Relaxed structures from a DFT study of CoI adsorbed on Al/Co-terminated CoAl(110)

They can include metastable forms and reference structures, such as a clean host or a free molecule. Learned potentials proposed many of the starting structures, and made any amorphous part.

A slab (Al32Co33I, net moment 3.7 μB), relaxed in rev-vdW-DF2 with the first 32 atoms held:
66
Lattice="9.8332 0 0 -3.2777 9.2708 0 0 0 22.5" pbc="T T F"
Al 0 0 6
Co 2.458 0 6
Al 4.917 0 6
Co 7.375 0 6
Co -0.819 2.318 6
Al 1.639 2.318 6
Co 4.097 2.318 6
Al 6.555 2.318 6
Al -1.639 4.635 6
Co 0.819 4.635 6
Al 3.278 4.635 6
Co 5.736 4.635 6
Co -2.458 6.953 6
Al 0 6.953 6
Co 2.458 6.953 6
Al 4.917 6.953 6
Co 0.819 1.159 8.007
Al 3.278 1.159 8.007
Co 5.736 1.159 8.007
Al 8.194 1.159 8.007
Al 0 3.477 8.007
Co 2.458 3.477 8.007
Al 4.917 3.477 8.007
Co 7.375 3.477 8.007
Co -0.819 5.794 8.007
Al 1.639 5.794 8.007
Co 4.097 5.794 8.007
Al 6.555 5.794 8.007
Al -1.639 8.112 8.007
Co 0.819 8.112 8.007
Al 3.278 8.112 8.007
Co 5.736 8.112 8.007
Co 7.369 0.001 9.999
Al 9.824 0.008 10.01
Al 1.638 2.319 10
Co 4.1 2.313 9.999
Al 6.544 2.302 9.984
Co 8.999 2.329 10.011
Co 0.805 4.648 10.019
Al 3.288 4.63 10.01
Co 5.752 4.625 10.011
Co -2.442 6.943 10.02
Al 0.012 6.969 9.996
Co 2.453 6.961 9.999
Al 4.919 6.953 9.999
Co -0.811 9.269 9.999
Al 1.637 9.268 10.049
Al -1.639 4.635 10.052
Co 0.836 1.18 11.919
Co 5.763 1.197 11.947
Co 2.461 3.448 11.927
Co 4.111 5.817 11.919
Co 5.708 8.105 11.927
Co 7.316 3.394 12.003
Co -0.76 5.879 12.013
Co 0.78 8.057 12.009
Al 3.292 1.149 12.125
Al 0.027 3.447 12.137
Al 1.734 5.741 12.075
Al 6.518 5.811 12.139
Al 3.263 8.123 12.126
Al -1.72 8.181 12.076
Al 8.229 1.137 12.162
Al 4.884 3.502 12.161
Co 8.163 4.592 13.637
I 0.045 7.015 14.335

A slab (Al32Co33I, net moment 3.7 μB), relaxed in rev-vdW-DF2 with the first 32 atoms held:
66
Lattice="9.8332 0 0 -3.2777 9.2708 0 0 0 22.5" pbc="T T F"
Al 0 0 6
Co 2.458 0 6
Al 4.917 0 6
Co 7.375 0 6
Co -0.819 2.318 6
Al 1.639 2.318 6
Co 4.097 2.318 6
Al 6.555 2.318 6
Al -1.639 4.635 6
Co 0.819 4.635 6
Al 3.278 4.635 6
Co 5.736 4.635 6
Co -2.458 6.953 6
Al 0 6.953 6
Co 2.458 6.953 6
Al 4.917 6.953 6
Co 0.819 1.159 8.007
Al 3.278 1.159 8.007
Co 5.736 1.159 8.007
Al 8.194 1.159 8.007
Al 0 3.477 8.007
Co 2.458 3.477 8.007
Al 4.917 3.477 8.007
Co 7.375 3.477 8.007
Co -0.819 5.794 8.007
Al 1.639 5.794 8.007
Co 4.097 5.794 8.007
Al 6.555 5.794 8.007
Al -1.639 8.112 8.007
Co 0.819 8.112 8.007
Al 3.278 8.112 8.007
Co 5.736 8.112 8.007
Al 0 0 10.017
Co 7.367 0.007 10.014
Al 1.639 2.318 10.011
Co 4.106 2.313 10.014
Al 6.555 2.318 10.02
Co 9.005 2.323 10.014
Al -1.631 4.647 9.999
Co 0.818 4.637 9.998
Al 3.277 4.636 10.017
Co 5.744 4.629 10.014
Co -2.457 6.953 9.998
Al 0 6.953 10.018
Co 2.457 6.954 9.998
Al 4.917 6.953 10.011
Co -0.818 9.269 9.998
Al 1.631 9.26 9.999
Co 0.832 1.161 11.932
Co 2.446 3.475 11.932
Co -0.825 5.786 11.935
Co 4.095 5.806 11.932
Co 0.826 8.121 11.936
Co 5.739 8.1 11.932
Co 5.728 1.147 11.984
Co 7.384 3.489 11.983
Al 1.637 5.796 12.14
Al -1.637 8.111 12.14
Al 8.237 1.129 12.174
Al 3.268 1.166 12.153
Al 0.01 3.47 12.152
Al 4.875 3.506 12.175
Al 6.546 5.801 12.152
Al 3.288 8.105 12.153
Co 6.559 2.317 13.713
I 6.586 2.316 16.121

A slab (Al32Co33I, net moment 3.2 μB), relaxed in rev-vdW-DF2 with the first 32 atoms held:
66
Lattice="9.8332 0 0 -3.2777 9.2708 0 0 0 22.5" pbc="T T F"
Al 0 0 6
Co 2.458 0 6
Al 4.917 0 6
Co 7.375 0 6
Co -0.819 2.318 6
Al 1.639 2.318 6
Co 4.097 2.318 6
Al 6.555 2.318 6
Al -1.639 4.635 6
Co 0.819 4.635 6
Al 3.278 4.635 6
Co 5.736 4.635 6
Co -2.458 6.953 6
Al 0 6.953 6
Co 2.458 6.953 6
Al 4.917 6.953 6
Co 0.819 1.159 8.007
Al 3.278 1.159 8.007
Co 5.736 1.159 8.007
Al 8.194 1.159 8.007
Al 0 3.477 8.007
Co 2.458 3.477 8.007
Al 4.917 3.477 8.007
Co 7.375 3.477 8.007
Co -0.819 5.794 8.007
Al 1.639 5.794 8.007
Co 4.097 5.794 8.007
Al 6.555 5.794 8.007
Al -1.639 8.112 8.007
Co 0.819 8.112 8.007
Al 3.278 8.112 8.007
Co 5.736 8.112 8.007
Co 7.375 0.011 9.99
Al 9.829 0.007 10.019
Co -0.822 2.323 9.987
Al 1.642 2.309 10.001
Co 4.1 2.314 10
Al 6.556 2.33 10.001
Co 0.799 4.62 9.972
Al 3.292 4.624 10.022
Co 5.73 4.648 10.007
Al 8.187 4.641 10.049
Co -2.455 6.948 10.01
Al -0.004 6.954 10.037
Co 2.457 6.958 9.985
Al 4.916 6.957 10.024
Co -0.802 9.261 10.011
Al 4.915 0.001 10.055
Co 0.839 1.19 11.935
Co 5.758 1.245 11.943
Co 2.443 3.417 11.933
Co 7.338 3.457 11.949
Al 1.632 5.668 11.927
Co 5.731 8.107 11.948
Co -0.822 5.842 12.034
Co 4.084 5.834 12.026
Al 3.301 1.142 12.141
Al 8.228 1.175 12.134
Al -0.037 3.47 12.12
Co 0.81 8.051 12.061
Al -1.701 8.168 12.069
Al 3.295 8.228 12.066
Al 4.888 3.517 12.158
Al 6.547 5.786 12.153
Co 2.717 6.662 13.706
I 0.152 6.839 14.315

A slab (Al32Co33I, net moment 3.2 μB), relaxed in rev-vdW-DF2 with the first 32 atoms held:
66
Lattice="9.8332 0 0 -3.2777 9.2708 0 0 0 22.5" pbc="T T F"
Al 0 0 6
Co 2.458 0 6
Al 4.917 0 6
Co 7.375 0 6
Co -0.819 2.318 6
Al 1.639 2.318 6
Co 4.097 2.318 6
Al 6.555 2.318 6
Al -1.639 4.635 6
Co 0.819 4.635 6
Al 3.278 4.635 6
Co 5.736 4.635 6
Co -2.458 6.953 6
Al 0 6.953 6
Co 2.458 6.953 6
Al 4.917 6.953 6
Co 0.819 1.159 8.007
Al 3.278 1.159 8.007
Co 5.736 1.159 8.007
Al 8.194 1.159 8.007
Al 0 3.477 8.007
Co 2.458 3.477 8.007
Al 4.917 3.477 8.007
Co 7.375 3.477 8.007
Co -0.819 5.794 8.007
Al 1.639 5.794 8.007
Co 4.097 5.794 8.007
Al 6.555 5.794 8.007
Al -1.639 8.112 8.007
Co 0.819 8.112 8.007
Al 3.278 8.112 8.007
Co 5.736 8.112 8.007
Co 2.453 0.012 10.007
Al 4.91 0.005 10.049
Co -0.82 2.322 9.985
Al 1.639 2.32 10.022
Co 4.101 2.312 10.01
Al 6.553 2.319 10.036
Co 0.82 4.646 9.99
Al 3.273 4.643 10.02
Co 5.752 4.625 10.012
Co -2.455 6.949 10.001
Al 4.919 6.944 10
Al 0.001 6.965 10
Co 2.456 6.959 9.988
Al -3.263 9.26 10.022
Co 4.077 9.256 9.973
Al 8.192 4.635 10.054
Al 8.189 1.032 11.929
Co 2.452 3.468 11.948
Co 4.117 5.826 11.934
Co -0.797 5.878 11.941
Co 0.785 8.091 11.947
Co 5.721 8.051 11.932
Co 0.809 1.2 12.029
Co 5.736 1.207 12.033
Co 7.369 3.413 12.064
Al 4.855 3.533 12.07
Al 0.017 3.591 12.063
Al 1.673 5.807 12.135
Al 6.58 5.776 12.14
Al 3.242 8.106 12.122
Al 3.272 1.148 12.153
Al -1.666 8.15 12.157
Co -0.556 2.029 13.706
I 6.707 2.2 14.319
